Relaxed point defects in KBa4O5 (P1)

Each is one defect in a periodic cell, named by the atoms that it adds and removes. Nearby atoms may have rearranged, and its site needn't be the most stable one. Unless it was free, the lattice is the bulk crystal's, which may come from another functional.

One O vacancy (Ba32K8O39), relaxed in r2SCAN+rVV10:
79
Lattice="-6.0688 2.7237 10.1318 -10.4088 -2.6458 30.1985 13.8794 8.1019 -10.2815" pbc="T T T"
Ba 7.86 5.365 -4.097
O 5.912 5.403 -2.309
Ba 9.867 8.062 -1.972
K 7.751 5.403 -0.302
K 4.146 5.423 -0.214
O 7.937 8.034 -0.141
O 3.787 2.702 0.073
Ba 1.799 2.952 1.865
Ba 5.719 8.113 1.871
O 5.625 5.401 2.237
O 7.875 8.137 3.616
O 0.038 2.696 3.802
O 3.645 8.124 3.793
Ba 3.838 5.45 4.085
O 5.729 5.44 5.724
O -2.121 0.005 5.985
Ba 1.802 2.753 5.969
O 1.669 5.42 6.001
Ba 5.713 8.12 5.989
Ba -2.12 2.718 6.15
O 3.845 8.135 7.685
O -3.971 2.672 7.848
O -0.143 2.733 7.751
Ba 3.788 5.474 8.1
Ba -0.087 5.426 8.168
K 1.812 2.732 9.556
K -1.838 2.734 9.908
O 1.879 5.494 9.934
O 5.531 5.415 10.023
O -2.267 0.034 10.204
O 0.441 2.693 11.617
Ba 3.584 5.121 11.84
Ba -4.225 0.368 12.02
Ba -0.355 5.427 12
O -0.7 2.694 12.532
O 1.81 5.429 13.734
O -2.418 5.407 13.888
Ba 1.5 8.145 14.081
Ba -6.359 2.758 14.32
Ba -2.367 2.763 14.387
O -0.406 2.759 15.936
Ba 3.52 5.452 15.946
Ba -4.288 0.022 16.101
O -4.4 2.739 16.094
Ba -0.38 5.479 16.116
O 1.59 5.427 17.718
O -2.226 5.466 17.814
O -6.224 0.033 17.89
Ba 1.673 8.162 18.115
Ba -2.259 2.741 18.216
Ba -6.151 2.74 18.274
K -0.101 5.446 19.841
O -4.171 2.741 20.001
K -7.958 0.03 20.064
O -0.575 2.755 20.168
O 2.101 5.459 21.561
O -5.639 0.014 21.725
Ba -2.542 2.96 21.968
Ba -6.396 2.718 22.097
O 0.974 5.453 22.493
O -6.771 0.02 22.649
O -4.316 2.756 23.913
O -0.695 8.149 23.877
O -8.506 2.728 24.034
Ba -4.628 5.457 24.319
Ba -0.623 5.448 24.404
Ba -8.462 0.045 24.464
O -6.484 0.057 26.037
O -2.675 5.45 26.093
Ba -6.453 2.754 26.223
O -10.435 0.044 26.278
O -8.305 2.757 27.911
Ba -4.401 5.464 28.242
Ba -8.333 0.028 28.321
K -2.51 8.179 29.691
K -10.303 2.777 29.829
O -10.239 0.026 30.121
Ba -12.48 0.055 32.218
Ba -10.682 2.786 34.417
